Relaxed structures from a DFT study of the L10 TiAl(101) / 7 atomic planes of Ta-terminated rock-salt TaN(111) / L10 TiAl(101) junction

They can include metastable forms and reference structures, such as a clean host or a free molecule. Learned potentials proposed many of the starting structures, and made any amorphous part.

The stack (Al79N39Ta52Ti79), relaxed in r2SCAN under constraints:
249
Lattice="11.2349 0 0 -5.6174 9.8239 0 0 0 44" pbc="T T F"
Al 1.404 0.618 6.5
Al 4.213 0.618 6.5
Al 7.022 0.618 6.5
Al 9.831 0.618 6.5
Ti 0 3.074 6.5
Ti 2.809 3.074 6.5
Ti 5.617 3.074 6.5
Ti 8.426 3.074 6.5
Al -1.404 5.53 6.5
Al 1.404 5.53 6.5
Al 4.213 5.53 6.5
Al 7.022 5.53 6.5
Ti -2.809 7.986 6.5
Ti 0 7.986 6.5
Ti 2.809 7.986 6.5
Ti 5.617 7.986 6.5
Ti 0 1.477 8.815
Ti 2.809 1.477 8.815
Ti 5.617 1.477 8.815
Ti 8.426 1.477 8.815
Al -1.404 3.933 8.815
Al 1.404 3.933 8.815
Al 4.213 3.933 8.815
Al 7.022 3.933 8.815
Ti -2.809 6.389 8.815
Ti 0 6.389 8.815
Ti 2.809 6.389 8.815
Ti 5.617 6.389 8.815
Al -4.213 8.845 8.815
Al -1.404 8.845 8.815
Al 1.404 8.845 8.815
Al 4.213 8.845 8.815
Al 4.234 2.339 11.112
Al 1.382 2.35 11.113
Ti -0.023 4.781 11.1
Ti 2.817 4.806 11.076
Ti 5.636 4.769 11.102
Ti 8.415 4.796 11.142
Al -1.415 7.257 11.141
Al 1.398 7.257 11.121
Al 4.217 7.261 11.131
Al 7.015 7.261 11.147
Ti -0.002 9.708 11.139
Ti 5.62 9.718 11.142
Al 7.023 2.328 11.153
Al 9.818 2.34 11.155
Ti -2.812 9.746 11.166
Ti 2.81 9.698 11.153
Ti 2.813 3.191 13.308
Al 1.43 5.654 13.299
Al 4.215 5.669 13.337
Al 7.025 0.727 13.461
Al 1.425 0.791 13.489
Al 4.247 0.758 13.469
Al 9.814 0.77 13.481
Ti 5.578 3.243 13.459
Ti 8.384 3.222 13.485
Ti 0.014 3.26 13.461
Al -1.434 5.661 13.453
Al 6.982 5.692 13.477
Ti 2.794 8.043 13.491
Ti -0.011 8.101 13.466
Ti -2.82 8.153 13.474
Ti 5.605 8.183 13.468
Ti 0.234 6.164 15.636
Al 2.856 4.789 15.651
Ti 5.289 6.555 15.687
Al 4.051 8.977 15.74
Ti 5.714 1.63 15.771
Ti 8.385 1.593 15.81
Ti 0.09 1.654 15.776
Ti 2.991 1.841 15.763
Al -1.393 3.968 15.81
Ti -2.801 6.544 15.782
Al 1.349 8.726 15.797
Al 6.964 4.185 15.861
Al -1.368 8.893 15.881
Al -4.214 9.048 15.866
Ta 3.086 6.677 17.744
Ta 0.926 4.352 17.768
Ta 3.98 3.58 17.947
Ta 0.035 7.411 18.013
Ta 4.737 0.632 18.109
Ta 1.728 1.304 18.079
Ta 9.997 2.129 18.139
Ta -2.103 5.159 18.115
Ta 6.156 5.801 18.124
Ta 5.261 8.939 18.102
Ta 2.248 9.695 18.139
Ta 6.987 2.778 18.192
Ta -2.957 8.112 18.169
N 2.144 3.2 19.132
N 4.267 5.492 19.159
N 1.38 6.11 19.24
N 6.427 7.57 19.231
N -0.649 3.843 19.256
N 3.578 8.18 19.256
N 0.426 9.168 19.267
N 3.108 0.121 19.422
N 0.078 0.865 19.436
N 5.244 2.31 19.416
N -1.598 6.951 19.4
N 8.266 1.648 19.491
N 7.505 4.523 19.454
Ta 9.52 0.21 20.425
Ta 3.407 2.044 20.537
Ta 5.595 4.171 20.457
Ta 2.741 4.782 20.502
Ta -0.41 5.539 20.498
Ta -3.423 6.397 20.496
Ta 1.828 8.02 20.49
Ta -4.238 9.245 20.534
Ta 6.558 0.935 20.688
Ta 0.567 2.64 20.682
Ta 8.906 3.4 20.697
Ta 4.876 7.047 20.671
Ta -1.127 8.731 20.748
N 2.98 6.617 21.72
N 4.739 0.832 21.794
N 1.86 1.129 21.808
N 10.024 1.868 21.806
N 6.991 2.846 21.796
N 0.993 4.57 21.816
N 0.177 7.294 21.803
N 5.217 8.972 21.838
N 4.083 3.608 21.942
N -2.07 5.323 21.892
N 6.322 5.667 21.882
N -2.893 8.105 21.857
N 2.362 9.656 21.956
Ta 2.179 3.065 22.905
Ta -0.772 3.805 22.928
Ta 6.514 7.574 22.917
Ta 4.457 5.509 22.979
Ta 0.469 9.201 22.994
Ta 3.28 0.033 23.119
Ta 0.182 0.941 23.142
Ta 3.578 8.248 23.125
Ta 8.341 1.682 23.198
Ta 7.615 4.454 23.166
Ta 1.477 6.191 23.234
Ta -1.542 7.037 23.2
Ta 5.373 2.301 23.267
N 2.718 4.762 24.217
N 9.676 0.299 24.315
N 3.489 1.899 24.272
N 0.555 2.683 24.315
N 5.761 4.17 24.287
N -0.313 5.554 24.272
N -3.317 6.409 24.278
N -4.18 9.399 24.265
N 6.733 0.945 24.429
N 4.993 7.14 24.375
N 1.713 7.965 24.373
N 9.026 3.34 24.466
N -1.097 8.82 24.522
Ta 7.191 2.873 25.531
Ta 3.169 6.576 25.466
Ta 4.93 0.841 25.629
Ta 1.854 1.371 25.611
Ta 4.045 3.726 25.559
Ta 0.986 4.358 25.589
Ta -2.012 5.153 25.646
Ta 6.243 5.865 25.567
Ta -0.012 7.345 25.62
Ta -2.923 8.216 25.617
Ta 2.459 9.484 25.647
Ta -1.035 2.013 25.683
Ta 5.39 8.869 25.651
Al 3.491 2.468 27.895
Al 0.788 2.639 27.879
Ti 4.859 5.12 27.927
Ti 2.213 5.168 27.928
Al -1.951 7.326 27.935
Al 6.39 7.536 27.861
Al 3.638 7.775 27.875
Ti 2.225 0.006 27.999
Ti 10.62 0.338 28.021
Al 6.096 2.627 27.979
Al 9.055 2.771 27.992
Ti -0.544 5.036 27.991
Ti 7.639 5.083 27.965
Ti 7.705 0.442 28.131
Al 0.974 7.592 28.083
Ti -0.657 9.738 28.12
Ti 4.922 1.75 30.312
Ti 2.129 1.784 30.278
Ti 7.735 1.842 30.344
Ti -0.678 1.872 30.291
Al 3.553 4.22 30.283
Al -2.075 4.301 30.291
Al 0.778 4.262 30.309
Al 6.318 4.257 30.288
Ti -3.482 6.741 30.272
Ti -0.615 6.736 30.306
Ti 2.22 6.699 30.322
Ti 4.969 6.71 30.288
Al -4.891 9.174 30.295
Al 3.572 9.203 30.307
Al -2.079 9.133 30.354
Al 0.786 9.163 30.365
Al 0.738 0.931 32.607
Al 3.541 0.929 32.625
Al 6.358 0.93 32.639
Al 9.18 0.932 32.621
Ti -0.658 3.387 32.623
Ti 2.153 3.389 32.606
Ti 4.966 3.385 32.607
Ti 7.772 3.39 32.628
Al 0.76 5.844 32.619
Al 3.57 5.833 32.618
Al 6.369 5.84 32.608
Al -2.056 5.851 32.607
Ti -3.478 8.296 32.627
Ti -0.655 8.299 32.638
Ti 2.168 8.298 32.631
Ti 4.963 8.281 32.626
Ti 2.157 0.063 34.935
Ti 4.965 0.063 34.935
Ti 7.774 0.063 34.935
Ti 10.583 0.063 34.935
Al 0.752 2.519 34.935
Al 3.561 2.519 34.935
Al 6.37 2.519 34.935
Al 9.178 2.519 34.935
Ti -0.652 4.975 34.935
Ti 2.157 4.975 34.935
Ti 4.965 4.975 34.935
Ti 7.774 4.975 34.935
Al -2.057 7.431 34.935
Al 0.752 7.431 34.935
Al 3.561 7.431 34.935
Al 6.37 7.431 34.935
Ti -0.652 1.66 37.25
Ti 2.157 1.66 37.25
Ti 4.965 1.66 37.25
Ti 7.774 1.66 37.25
Al -2.057 4.116 37.25
Al 0.752 4.116 37.25
Al 3.561 4.116 37.25
Al 6.37 4.116 37.25
Ti -3.461 6.572 37.25
Ti -0.652 6.572 37.25
Ti 2.157 6.572 37.25
Ti 4.965 6.572 37.25
Al -4.865 9.028 37.25
Al -2.057 9.028 37.25
Al 0.752 9.028 37.25
Al 3.561 9.028 37.25

The stack (Al79N39Ta52Ti79), relaxed in r2SCAN under constraints:
249
Lattice="11.2349 0 0 -5.6174 9.8239 0 0 0 44" pbc="T T F"
Al 1.404 0.618 6.5
Al 4.213 0.618 6.5
Al 7.022 0.618 6.5
Al 9.831 0.618 6.5
Ti 0 3.074 6.5
Ti 2.809 3.074 6.5
Ti 5.617 3.074 6.5
Ti 8.426 3.074 6.5
Al -1.404 5.53 6.5
Al 1.404 5.53 6.5
Al 4.213 5.53 6.5
Al 7.022 5.53 6.5
Ti -2.809 7.986 6.5
Ti 0 7.986 6.5
Ti 2.809 7.986 6.5
Ti 5.617 7.986 6.5
Ti 0 1.477 8.815
Ti 2.809 1.477 8.815
Ti 5.617 1.477 8.815
Ti 8.426 1.477 8.815
Al -1.404 3.933 8.815
Al 1.404 3.933 8.815
Al 4.213 3.933 8.815
Al 7.022 3.933 8.815
Ti -2.809 6.389 8.815
Ti 0 6.389 8.815
Ti 2.809 6.389 8.815
Ti 5.617 6.389 8.815
Al -4.213 8.845 8.815
Al -1.404 8.845 8.815
Al 1.404 8.845 8.815
Al 4.213 8.845 8.815
Al 1.404 2.344 11.128
Al 7.028 2.347 11.148
Al 9.827 2.335 11.138
Al 4.224 2.354 11.142
Ti 0.008 4.78 11.124
Ti 2.802 4.794 11.131
Ti 5.613 4.802 11.133
Ti 8.438 4.804 11.128
Al -1.392 7.25 11.11
Al 1.396 7.25 11.149
Al 4.187 7.25 11.133
Al 7.005 7.25 11.099
Ti -2.805 9.716 11.095
Ti -0.005 9.701 11.125
Ti 2.795 9.702 11.141
Ti 5.608 9.711 11.122
Ti -2.82 8.137 13.332
Al 9.818 0.715 13.435
Al 1.369 0.754 13.402
Al 4.194 0.812 13.443
Al 7.025 0.767 13.449
Al -1.368 5.681 13.422
Al 7.057 5.66 13.405
Ti 5.573 8.075 13.417
Ti 0.006 3.186 13.45
Ti 2.793 3.24 13.456
Ti 8.471 3.217 13.474
Ti 5.655 3.255 13.489
Al 4.205 5.646 13.454
Al 1.388 5.673 13.471
Ti 2.762 8.119 13.512
Ti -0.03 8.186 13.459
Al -4.348 8.954 15.528
Ti -2.74 6.736 15.577
Ti 2.597 1.647 15.747
Ti 5.743 6.298 15.733
Ti 0.021 6.651 15.728
Al -1.581 9.166 15.73
Ti -0.118 1.479 15.805
Ti 8.485 1.512 15.813
Ti 5.669 1.596 15.773
Al 4.268 3.924 15.81
Al -1.32 4.159 15.826
Ti 2.862 6.353 15.812
Al 1.358 4.046 15.874
Al 7.306 4.062 15.86
Al 4.208 8.7 15.869
Al 1.375 8.951 15.902
Ta -3.61 9.18 18.027
Ta 4.025 1.482 18.081
Ta 3.06 4.603 18.143
Ta 0.093 5.252 18.088
Ta -3 5.945 18.08
Ta -0.694 8.297 18.089
Ta 10.016 0.185 18.202
Ta 7.008 0.804 18.154
Ta 1.017 2.349 18.202
Ta 9.162 3.007 18.217
Ta 5.991 3.854 18.197
Ta 5.121 6.973 18.232
Ta 2.233 7.637 18.213
N 7.36 2.567 19.301
N 4.273 3.184 19.34
N 0.42 6.993 19.348
N -2.463 7.698 19.315
N 5.809 8.653 19.271
N 5.291 0.317 19.459
N 2.264 1.135 19.451
N -0.708 1.782 19.506
N 1.446 4.172 19.539
N -1.668 4.931 19.45
N 6.594 5.652 19.456
N 3.481 6.315 19.511
N 2.743 9.5 19.513
Ta -0.372 3.615 20.509
Ta 4.872 4.972 20.525
Ta 1.007 8.766 20.547
Ta -2.162 9.515 20.533
Ta 0.561 0.404 20.626
Ta 5.73 2.231 20.672
Ta 7.869 4.213 20.736
Ta -4.149 7.48 20.688
Ta 4.096 8.132 20.732
Ta 8.701 1.516 20.761
Ta 2.767 2.937 20.831
Ta 1.739 6.045 20.766
Ta -1.166 6.612 20.814
N 6.944 0.793 21.832
N 4.011 1.477 21.85
N 0.978 2.339 21.837
N 5.333 6.675 21.764
N 0.204 5.192 21.933
N -3.045 6.015 21.904
N -0.689 8.591 21.908
N 10.052 0.241 21.965
N 3.117 4.79 21.961
N 2.327 7.855 22.006
N -3.732 9.367 22.026
N 9.414 3.17 22.056
N 6.044 3.962 22.054
Ta 7.52 2.676 23.023
Ta -2.495 7.906 22.969
Ta 5.699 8.568 23.041
Ta -1.528 5.063 23.139
Ta 0.492 7.118 23.056
Ta 4.244 3.357 23.243
Ta 3.632 6.561 23.18
Ta 5.337 0.514 23.275
Ta 2.309 1.234 23.3
Ta 1.5 4.039 23.311
Ta 6.498 5.776 23.307
Ta 2.696 9.646 23.293
Ta -0.451 2.075 23.426
N 0.544 0.421 24.271
N 0.916 8.902 24.319
N -2.044 9.607 24.321
N 8.911 1.612 24.405
N 5.74 2.331 24.424
N 7.909 4.478 24.368
N -1.21 6.796 24.394
N -4.11 7.527 24.376
N 4.769 5.179 24.502
N 1.877 6.017 24.474
N 4.079 8.307 24.451
N -0.251 3.884 24.61
N 2.8 3.385 24.897
Ta 7.042 0.969 25.529
Ta 3.936 1.651 25.55
Ta 2.334 7.958 25.631
Ta 10.1 0.269 25.668
Ta 9.196 3.297 25.708
Ta 6.211 3.976 25.72
Ta -2.881 6.238 25.707
Ta 5.424 6.998 25.675
Ta -0.727 8.571 25.669
Ta -3.776 9.26 25.657
Ta 0.112 5.651 25.8
Ta 1.062 2.597 25.905
Ta 3.229 4.994 26.133
Ti 5.736 0.08 27.93
Al 7.263 2.541 27.877
Al -3.937 7.446 27.941
Ti 3.006 0.283 27.979
Al -1.106 2.258 27.979
Al 4.333 2.832 27.964
Al 1.478 7.093 27.988
Al -1.203 7.261 27.977
Al 4.168 7.322 27.984
Ti -5.392 9.742 28.019
Ti 2.875 9.754 27.957
Ti 0.703 4.377 28.119
Ti -2.405 4.835 28.06
Ti 5.847 5.159 28.098
Ti 0.221 1.618 30.343
Ti 8.591 1.622 30.287
Ti 5.776 1.685 30.256
Al -1.167 4.033 30.34
Al 4.453 4.135 30.345
Al 7.233 4.103 30.308
Ti 0.177 6.445 30.325
Ti -2.618 6.527 30.333
Ti 2.966 6.466 30.288
Ti 5.807 6.633 30.331
Al 1.544 8.95 30.292
Al -3.976 9.026 30.306
Al -1.208 8.978 30.29
Al 4.344 8.992 30.295
Ti 3.029 1.637 30.406
Al 1.64 4.043 30.528
Al 4.434 0.743 32.631
Al 7.212 0.733 32.605
Al 10.01 0.75 32.624
Ti 5.842 3.182 32.65
Ti 8.614 3.201 32.642
Al -1.218 5.656 32.643
Al 4.415 5.673 32.635
Al 7.209 5.667 32.635
Ti -2.615 8.143 32.622
Ti 0.188 8.095 32.638
Ti 2.995 8.111 32.624
Ti 5.811 8.147 32.638
Al 1.605 0.765 32.651
Ti 0.186 3.195 32.69
Ti 3.048 3.207 32.67
Al 1.601 5.659 32.662
Al -1.208 2.341 34.955
Al 1.601 2.341 34.955
Al 4.41 2.341 34.955
Al 7.219 2.341 34.955
Ti -2.612 4.797 34.955
Ti 0.197 4.797 34.955
Ti 3.006 4.797 34.955
Ti 5.814 4.797 34.955
Al -4.016 7.253 34.955
Al -1.207 7.253 34.955
Al 1.601 7.253 34.955
Al 4.41 7.253 34.955
Ti -5.421 9.709 34.955
Ti -2.612 9.709 34.955
Ti 0.197 9.709 34.955
Ti 3.006 9.709 34.955
Ti 0.197 1.482 37.27
Ti 3.006 1.482 37.27
Ti 5.814 1.482 37.27
Ti 8.623 1.482 37.27
Al -1.207 3.938 37.27
Al 1.601 3.938 37.27
Al 4.41 3.938 37.27
Al 7.219 3.938 37.27
Ti -2.612 6.394 37.27
Ti 0.197 6.394 37.27
Ti 3.006 6.394 37.27
Ti 5.814 6.394 37.27
Al -4.016 8.85 37.27
Al -1.207 8.85 37.27
Al 1.601 8.85 37.27
Al 4.41 8.85 37.27

The stack (Al80N39Ta52Ti80, net moment 21.7 μB), relaxed in r2SCAN under constraints:
251
Lattice="11.2349 0 0 -5.6174 9.8239 0 0 0 44" pbc="T T F"
Al 1.404 0.618 6.5
Al 4.213 0.618 6.5
Al 7.022 0.618 6.5
Al 9.831 0.618 6.5
Ti 0 3.074 6.5
Ti 2.809 3.074 6.5
Ti 5.617 3.074 6.5
Ti 8.426 3.074 6.5
Al -1.404 5.53 6.5
Al 1.404 5.53 6.5
Al 4.213 5.53 6.5
Al 7.022 5.53 6.5
Ti -2.809 7.986 6.5
Ti 0 7.986 6.5
Ti 2.809 7.986 6.5
Ti 5.617 7.986 6.5
Ti 0 1.477 8.815
Ti 2.809 1.477 8.815
Ti 5.617 1.477 8.815
Ti 8.426 1.477 8.815
Al -1.404 3.933 8.815
Al 1.404 3.933 8.815
Al 4.213 3.933 8.815
Al 7.022 3.933 8.815
Ti -2.809 6.389 8.815
Ti 0 6.389 8.815
Ti 2.809 6.389 8.815
Ti 5.617 6.389 8.815
Al -4.213 8.845 8.815
Al -1.404 8.845 8.815
Al 1.404 8.845 8.815
Al 4.213 8.845 8.815
Al 1.414 2.33 11.122
Al 4.228 2.346 11.144
Al 7.029 2.338 11.148
Al 9.83 2.321 11.129
Ti 0.01 4.766 11.133
Ti 2.808 4.789 11.133
Ti 5.618 4.787 11.142
Ti 8.438 4.798 11.133
Al -1.388 7.241 11.11
Al 1.396 7.241 11.145
Al 4.19 7.239 11.132
Al 7.011 7.24 11.101
Ti -2.798 9.709 11.098
Ti -0.001 9.684 11.128
Ti 2.797 9.697 11.145
Ti 5.615 9.699 11.129
Ti -2.817 8.133 13.336
Al 9.825 0.707 13.446
Al 1.378 0.753 13.407
Al 4.199 0.807 13.447
Al 7.031 0.76 13.45
Ti 0.015 3.183 13.444
Al -1.369 5.678 13.433
Al 7.068 5.656 13.42
Ti 5.578 8.067 13.419
Ti 2.801 3.24 13.458
Ti 5.668 3.247 13.508
Ti 8.482 3.197 13.46
Al 4.22 5.643 13.461
Al 1.396 5.671 13.472
Ti 2.769 8.109 13.5
Ti -0.028 8.183 13.475
Al -4.342 8.97 15.527
Ti -2.721 6.765 15.604
Ti 2.615 1.661 15.748
Ti 5.764 6.298 15.746
Ti 0.033 6.651 15.727
Ti -0.124 1.492 15.813
Ti 8.486 1.535 15.799
Ti 5.671 1.587 15.763
Al 4.301 3.928 15.831
Al -1.306 4.164 15.803
Ti 2.87 6.354 15.794
Al -1.571 9.183 15.751
Al 1.367 4.051 15.87
Al 7.312 4.064 15.855
Al 4.208 8.71 15.867
Al 1.389 8.958 15.897
Ta -3.59 9.202 18.026
Ta 4.054 1.544 18.076
Ta 3.092 4.62 18.132
Ta 0.093 5.226 18.078
Ta -2.996 5.923 18.107
Ta -0.699 8.297 18.122
Ta 10.033 0.167 18.229
Ta 7.01 0.808 18.157
Ta 1.03 2.345 18.2
Ta 9.179 3.003 18.182
Ta 6.043 3.883 18.215
Ta 5.141 6.988 18.231
Ta 2.234 7.638 18.198
N 5.883 8.681 19.223
N 7.366 2.523 19.337
N 0.444 6.949 19.315
N -2.504 7.716 19.33
N 4.315 3.226 19.404
N -1.636 4.924 19.438
N 6.593 5.746 19.442
N 5.297 0.354 19.459
N 2.293 1.146 19.452
N -0.746 1.77 19.526
N 1.468 4.17 19.496
N 3.455 6.328 19.478
N 2.7 9.465 19.492
Ta -0.329 3.597 20.487
Ta 4.87 5.047 20.499
Ta -2.102 9.536 20.499
Ta 7.833 4.234 20.607
Ta 4.121 8.156 20.586
Ta 0.951 8.736 20.58
Ta 0.599 0.422 20.652
Ta -4.217 7.515 20.725
Ta 8.636 1.429 20.801
Ta 5.709 2.19 20.777
Ta 2.708 2.936 20.841
Ta 1.706 6.012 20.77
Ta -1.166 6.675 20.772
N 6.863 0.705 21.803
N -2.957 6.015 21.835
N 10.046 0.113 21.916
N 3.98 1.453 21.882
N 0.83 2.268 21.889
N 9.25 3.263 21.947
N 3.216 4.842 21.907
N 0.026 5.208 21.925
N 5.228 6.787 21.887
N 2.412 7.781 21.944
N -0.736 8.596 21.95
N 6.198 4.036 21.996
N -3.617 9.343 22.031
Ta 0.534 7.113 22.993
Ta 5.842 8.623 23.03
Ta 7.459 2.535 23.106
Ta 4.408 3.376 23.06
Ta 1.536 4.038 23.063
Ta -2.465 7.858 23.057
Ta -0.879 1.892 23.246
Ta 6.646 5.815 23.226
Ta 2.645 9.627 23.183
Ta 5.345 0.513 23.332
Ta 2.293 1.313 23.253
Ta -1.628 5.004 23.331
Ta 3.57 6.453 23.344
N 0.541 0.585 24.34
N 1.775 5.879 24.338
N 3.99 8.279 24.308
N -0.214 3.723 24.354
N 7.886 4.304 24.389
N 4.878 5.127 24.395
N -1.073 6.825 24.43
N 0.948 8.904 24.38
N -2.055 9.696 24.374
N 5.747 2.334 24.502
N 2.798 3.101 24.517
N -4.126 7.527 24.496
N 8.591 1.373 24.61
Ta 10.059 0.061 25.602
Ta 1.009 2.412 25.634
Ta 9.337 3.065 25.602
Ta -2.803 6.167 25.617
Ta 2.211 7.705 25.633
Ta 3.942 1.755 25.711
Ta 6.238 4.128 25.724
Ta 0.152 5.432 25.702
Ta 5.296 7.047 25.652
Ta -3.77 9.243 25.675
Ta 6.832 0.848 25.808
Ta 3.149 4.823 25.755
Ta -0.814 8.508 25.756
Al 1.847 1.089 27.936
Al 10.262 1.337 27.967
Ti 0.365 3.693 28.038
Al 4.543 5.885 28.03
Al 1.87 5.996 27.962
Al 7.16 5.981 27.978
Al -1.066 6.116 28.002
Ti 5.987 8.512 28.034
Ti 3.362 8.556 28.019
Al 4.807 0.863 28.082
Ti 3.2 3.397 28.106
Ti 8.703 3.744 28.088
Ti 0.622 8.383 28.084
Ti -2.434 8.458 28.069
Ti 5.953 3.282 28.226
Al 7.574 1.076 28.309
Ti 0.466 1.938 30.333
Ti -2.433 6.799 30.324
Ti 3.264 1.864 30.357
Ti 8.892 1.979 30.415
Al -0.985 4.403 30.371
Al 1.839 4.376 30.361
Al 4.605 4.369 30.399
Al 7.401 4.391 30.411
Ti 0.434 6.806 30.374
Ti 3.22 6.864 30.389
Ti 5.988 6.85 30.373
Al -0.964 9.239 30.385
Al -3.794 9.287 30.383
Al 1.857 9.293 30.426
Al 4.646 9.34 30.387
Ti 6.053 1.915 30.497
Ti 0.439 0.35 32.688
Ti 6.034 0.338 32.735
Ti 8.855 0.347 32.704
Ti 3.237 0.363 32.704
Al -0.955 2.807 32.701
Al 1.84 2.806 32.688
Al 4.623 2.806 32.723
Al 7.459 2.807 32.732
Ti 6.032 5.249 32.699
Ti -2.382 5.26 32.69
Ti 0.427 5.258 32.7
Ti 3.225 5.281 32.7
Al -3.794 7.709 32.685
Al -0.993 7.7 32.688
Al 1.821 7.717 32.711
Al 4.641 7.726 32.704
Al 1.831 1.202 35.018
Al 4.64 1.202 35.018
Al 7.449 1.202 35.018
Al 10.257 1.202 35.018
Ti 0.427 3.658 35.018
Ti 3.235 3.658 35.018
Ti 6.044 3.658 35.018
Ti 8.853 3.658 35.018
Al -0.978 6.114 35.018
Al 1.831 6.114 35.018
Al 4.64 6.114 35.018
Al 7.449 6.114 35.018
Ti -2.382 8.57 35.018
Ti 0.427 8.57 35.018
Ti 3.235 8.57 35.018
Ti 6.044 8.57 35.018
Ti 0.427 2.061 37.333
Ti 3.235 2.061 37.333
Ti 6.044 2.061 37.333
Ti 8.853 2.061 37.333
Al -0.978 4.517 37.333
Al 1.831 4.517 37.333
Al 4.64 4.517 37.333
Al 7.449 4.517 37.333
Ti -2.382 6.973 37.333
Ti 0.427 6.973 37.333
Ti 3.235 6.973 37.333
Ti 6.044 6.973 37.333
Al -3.786 9.429 37.333
Al -0.978 9.429 37.333
Al 1.831 9.429 37.333
Al 4.64 9.429 37.333
